Relaxed surfaces of WCa4O7 (P21)

Miller indices refer to the conventional cell with roughly a = 5.6 Å, b = 5.8 Å, c = 10.2 Å, beta = 106.0°. A slab's termination, or an adsorbate's site, needn't be the most stable one. Unless it was free, the lattice is the bulk crystal's, which may come from another functional.

A (001) slab (16 Ca, 28 O and 4 W atoms), relaxed in r2SCAN:
48
Lattice="5.6025 0 0 0 5.844 0 0 0 33.1182" pbc="T T F"
O 0.775 3.289 7.535
O 4.695 0.334 7.845
Ca 4.386 2.619 7.869
Ca 1.218 5.381 7.897
O 3.26 4.214 9.11
O 2.489 0.944 9.285
W 4.114 0.011 9.628
Ca 1.417 2.906 9.628
O 0.146 4.872 10.03
O 5.031 1.684 10.117
O 3.549 5.56 11.447
Ca 1.303 0.348 11.584
Ca 4.287 3.296 11.684
O 2.062 2.609 11.834
O 0.491 4.552 13.113
O 5.452 1.924 13.188
W 1.439 2.924 13.619
Ca 4.204 0.011 13.652
O 3.007 3.947 13.979
O 2.341 1.321 14.189
Ca 4.234 2.522 15.412
O 0.851 3.215 15.455
Ca 1.337 5.517 15.483
O 4.862 0.346 15.766
O 3.526 3.268 17.353
Ca 1.448 2.595 17.635
O 1.934 0.293 17.664
Ca 4.154 5.444 17.707
O 0.444 4.243 18.93
O 5.381 1.025 19.139
W 1.346 0.002 19.499
Ca 4.184 2.933 19.467
O 2.936 4.846 19.93
O 2.294 1.63 20.005
O 0.723 5.531 21.284
Ca 4.101 0.374 21.434
Ca 1.482 3.27 21.534
O 4.838 2.638 21.671
O 3.356 4.606 23.001
O 2.639 1.95 23.089
W 4.273 2.933 23.49
Ca 1.368 5.828 23.49
O 0.296 3.866 23.833
O 5.128 1.292 24.008
Ca 1.567 2.459 25.221
Ca 4.002 5.541 25.249
O 3.693 3.256 25.273
O 2.01 0.367 25.583

A (100) slab (16 Ca, 28 O and 4 W atoms), relaxed in r2SCAN:
48
Lattice="5.844 0 0 0 10.2372 0 0 0 26.3074" pbc="T T F"
O 0.446 5.44 7.614
O 4.044 7.017 7.879
Ca 2.669 5.197 8.125
O 0.438 8.535 8.259
W 5.73 6.832 8.604
O 3.46 0.443 8.775
Ca 2.68 8.692 8.988
Ca 5.489 0.211 9.371
O 1.624 6.651 9.626
O 3.304 3.97 9.774
Ca 2.598 1.845 10.204
O 4.981 6.437 10.252
O 0.327 1.961 10.554
Ca 5.453 4.018 10.658
O 1.754 9.574 10.979
Ca 2.956 5.677 11.26
O 4.567 9.341 11.367
Ca 0.433 7.653 11.777
O 1.082 4.912 12.257
O 3.275 1.227 12.384
W 2.991 9.526 12.434
Ca 5.74 0.999 12.543
O 2.682 7.616 12.528
O 4.331 4.507 12.707
O 1.409 9.824 13.6
Ca 2.818 3.094 13.764
O 5.604 6.714 13.779
O 0.353 2.866 13.923
W 0.069 4.805 13.873
O 4.004 9.418 14.05
Ca 3.355 6.677 14.531
O 1.645 4.99 14.94
Ca 0.034 8.653 15.048
O 4.676 4.756 15.329
Ca 2.531 0.075 15.65
O 3.249 2.132 15.753
Ca 5.52 2.248 16.103
O 2.059 7.893 16.055
O 0.382 0.123 16.533
O 4.546 7.679 16.681
Ca 2.567 3.882 16.936
Ca 5.602 5.638 17.32
O 0.538 3.651 17.533
W 2.808 7.498 17.703
O 3.36 5.795 18.049
Ca 5.591 9.133 18.182
O 1.122 7.314 18.428
O 3.368 8.891 18.694

A (11-1) slab (24 Ca, 42 O and 6 W atoms), relaxed in r2SCAN with the first 24 atoms held:
72
Lattice="8.0957 0 0 -1.9348 10.0497 0 0 0 26.3895" pbc="T T F"
O 3.771 2.986 11.472
O 1.868 9.963 11.638
Ca 1.636 1.418 11.762
Ca 5.556 1.526 11.876
Ca -0.885 7.711 12.03
Ca 3.145 7.671 12.169
O 5.027 9.031 12.308
O 1.608 4.227 12.623
O 4 5.533 12.601
O 7.71 1.499 12.922
Ca -0.626 3.803 13.158
W 3.393 3.776 13.192
O -0.837 6.013 13.422
O -0.708 9.488 13.575
O 5.225 3.383 13.723
O 2.745 2.072 13.781
W 5.569 9.93 13.924
Ca 1.494 9.904 13.96
O 2.187 7.787 14.149
O 5.677 0.392 14.284
Ca 1.163 5.882 14.534
Ca 5.338 5.943 14.498
O 3.039 4.5 14.918
O 5.368 8.252 14.897
O 7.531 2.094 7.511
O 5.66 8.991 7.858
Ca 5.801 0.593 8.05
Ca 1.005 0.644 8.214
Ca 3.042 7.037 8.333
Ca -1.022 7.1 8.313
O 1.009 8.128 8.328
O -0.269 4.821 8.545
O 5.462 3.326 8.726
O 3.446 0.682 8.815
W 7.283 3.125 9.069
Ca 3.279 3.017 9.22
O 3.073 5.246 9.429
O 1.08 2.622 9.612
O 3.216 8.781 9.65
O 6.783 1.264 9.877
W 1.362 9.159 9.949
Ca 5.367 9.095 10.13
O 6.034 6.949 10.191
O -0.462 9.613 10.273
Ca 5.102 5.023 10.65
Ca 1.091 5.081 10.552
O 7.047 3.759 10.881
O 1.161 7.461 10.859
O -0.239 3.899 15.388
O -0.089 0.723 15.564
Ca 5.899 2.26 15.819
Ca 1.55 2.516 15.882
Ca -0.805 8.494 16.069
Ca 3.452 8.463 16.096
O 1.291 9.458 16.244
O 0.13 6.483 16.468
O 5.762 5.185 16.713
O 3.846 2.366 16.967
Ca 3.541 4.623 17.163
O 5.447 0.409 17.337
W -0.47 4.655 17.258
O 1.346 4.315 17.474
W 3.545 0.564 17.629
O 3.31 6.813 17.722
O 1.785 1.13 17.75
O 7.076 2.971 17.751
O 6.244 8.622 17.948
Ca 7.661 0.666 18.038
Ca 1.191 7.136 18.362
Ca 5.478 6.774 18.472
O -0.638 5.62 18.837
O 1.609 9.556 19.065

A (101) slab (24 Ca, 42 O and 6 W atoms), relaxed in r2SCAN:
72
Lattice="5.844 0 0 0 12.9475 0 0 0 27.3056" pbc="T T F"
Ca 0.048 0.344 7.646
O 0.919 7.799 7.862
O 2.142 12.702 8.08
Ca 2.506 5.704 8.234
O 0.265 5.202 8.341
O 4.097 7.224 8.329
Ca 0.409 9.946 8.558
O 4.712 11.834 8.632
O 2.663 10.018 8.832
Ca 2.426 1.93 9.014
W 5.727 6.876 9.061
O 0.19 1.731 9.203
O 3.207 3.906 9.293
W 2.965 11.678 9.53
Ca 5.396 3.775 10.001
O 5.558 8.575 10.095
O 1.657 6.594 10.226
Ca 3.214 8.325 10.41
O 3.204 0.515 10.481
O 1.282 11.476 10.473
O 4.847 6.07 10.651
Ca 5.476 0.18 10.878
O 3.947 11.001 11.015
Ca 2.946 5.029 11.352
Ca 5.819 9.939 11.809
O 1.068 3.859 11.852
O 4.298 3.34 12.233
Ca 0.388 6.693 12.328
Ca 2.627 1.759 12.396
O 1.958 8.784 12.463
O 0.324 1.42 12.652
Ca 2.559 11.217 12.894
O 4.603 8.318 12.975
W 0.027 3.278 13.337
O 2.636 6.309 13.338
O 0.386 11.196 13.567
O 3.308 0.144 13.738
O 5.558 5.031 13.968
W 2.949 8.062 13.969
O 1.681 3.022 14.331
Ca 5.481 0.123 14.411
O 3.246 9.92 14.653
O 4.88 2.556 14.842
Ca 5.549 9.581 14.91
Ca 3.31 4.647 14.978
O 1.376 8 15.072
Ca 2.897 1.401 15.497
O 3.99 7.481 15.454
Ca 0.024 6.311 15.954
O 1.025 0.339 16.29
Ca 2.554 11.16 16.428
O 1.925 5.27 16.654
O 0.282 10.825 16.824
O 4.204 12.812 16.833
Ca 0.292 3.015 16.896
O 4.579 4.746 17.079
O 2.636 2.765 17.21
Ca 2.474 7.565 17.305
W 0.043 12.61 17.775
O 0.285 7.434 18.013
O 3.112 9.609 18.102
W 2.805 4.464 18.244
Ca 5.348 9.41 18.291
O 5.585 1.322 18.474
Ca 3.331 1.394 18.748
O 1.79 12.454 18.674
O 1.175 4.116 18.976
O 3.187 6.138 18.965
Ca 5.428 5.636 19.071
O 5.064 11.586 19.225
O 3.841 3.541 19.443
Ca 2.97 10.996 19.66

A (001) slab (8 Ca, 14 O and 2 W atoms), relaxed in RPBE:
24
Lattice="5.7298 0 0 0 5.9422 0 0 0 23.4187" pbc="T T F"
O 0.797 3.36 7.538
O 4.814 0.353 7.852
Ca 4.528 2.667 7.882
Ca 1.224 5.473 7.905
O 3.353 4.294 9.112
O 2.567 0.954 9.306
W 4.211 0.004 9.65
Ca 1.468 2.95 9.655
O 0.15 4.974 10.055
O 5.13 1.714 10.162
O 3.647 5.636 11.498
Ca 1.355 0.333 11.647
Ca 4.37 3.304 11.771
O 2.078 2.665 11.921
O 0.595 4.685 13.257
O 5.575 2.003 13.363
W 1.514 2.975 13.769
Ca 4.257 5.921 13.764
O 3.158 3.925 14.113
O 2.372 1.323 14.307
Ca 4.502 2.502 15.514
Ca 1.197 5.638 15.537
O 0.911 3.324 15.567
O 4.928 0.389 15.88

A (001) slab with H added as an adsorbate (8 Ca, 1 H, 14 O and 2 W atoms, net moment 0.8 μB), relaxed in RPBE with the first 14 atoms held:
25
Lattice="5.7298 0 0 0 5.9422 0 0 0 23.4187" pbc="T T F"
O 0.797 3.36 6.288
O 4.814 0.353 6.602
Ca 4.528 2.667 6.632
Ca 1.224 5.473 6.655
O 3.353 4.294 7.862
O 2.567 0.954 8.056
W 4.211 0.004 8.4
Ca 1.468 2.95 8.405
O 0.15 4.974 8.805
O 5.13 1.714 8.912
O 3.647 5.636 10.248
Ca 1.355 0.333 10.397
Ca 4.37 3.304 10.521
O 2.078 2.665 10.671
O 0.538 4.705 11.976
O 5.542 1.926 12.149
Ca 4.282 5.934 12.412
W 1.494 2.964 12.518
O 3.117 4.055 12.966
O 2.497 1.349 13.119
Ca 1.381 5.547 14.111
Ca 4.416 2.585 14.174
O 0.828 3.309 14.293
O 5.007 0.358 14.769
H 4.641 5.915 15.582
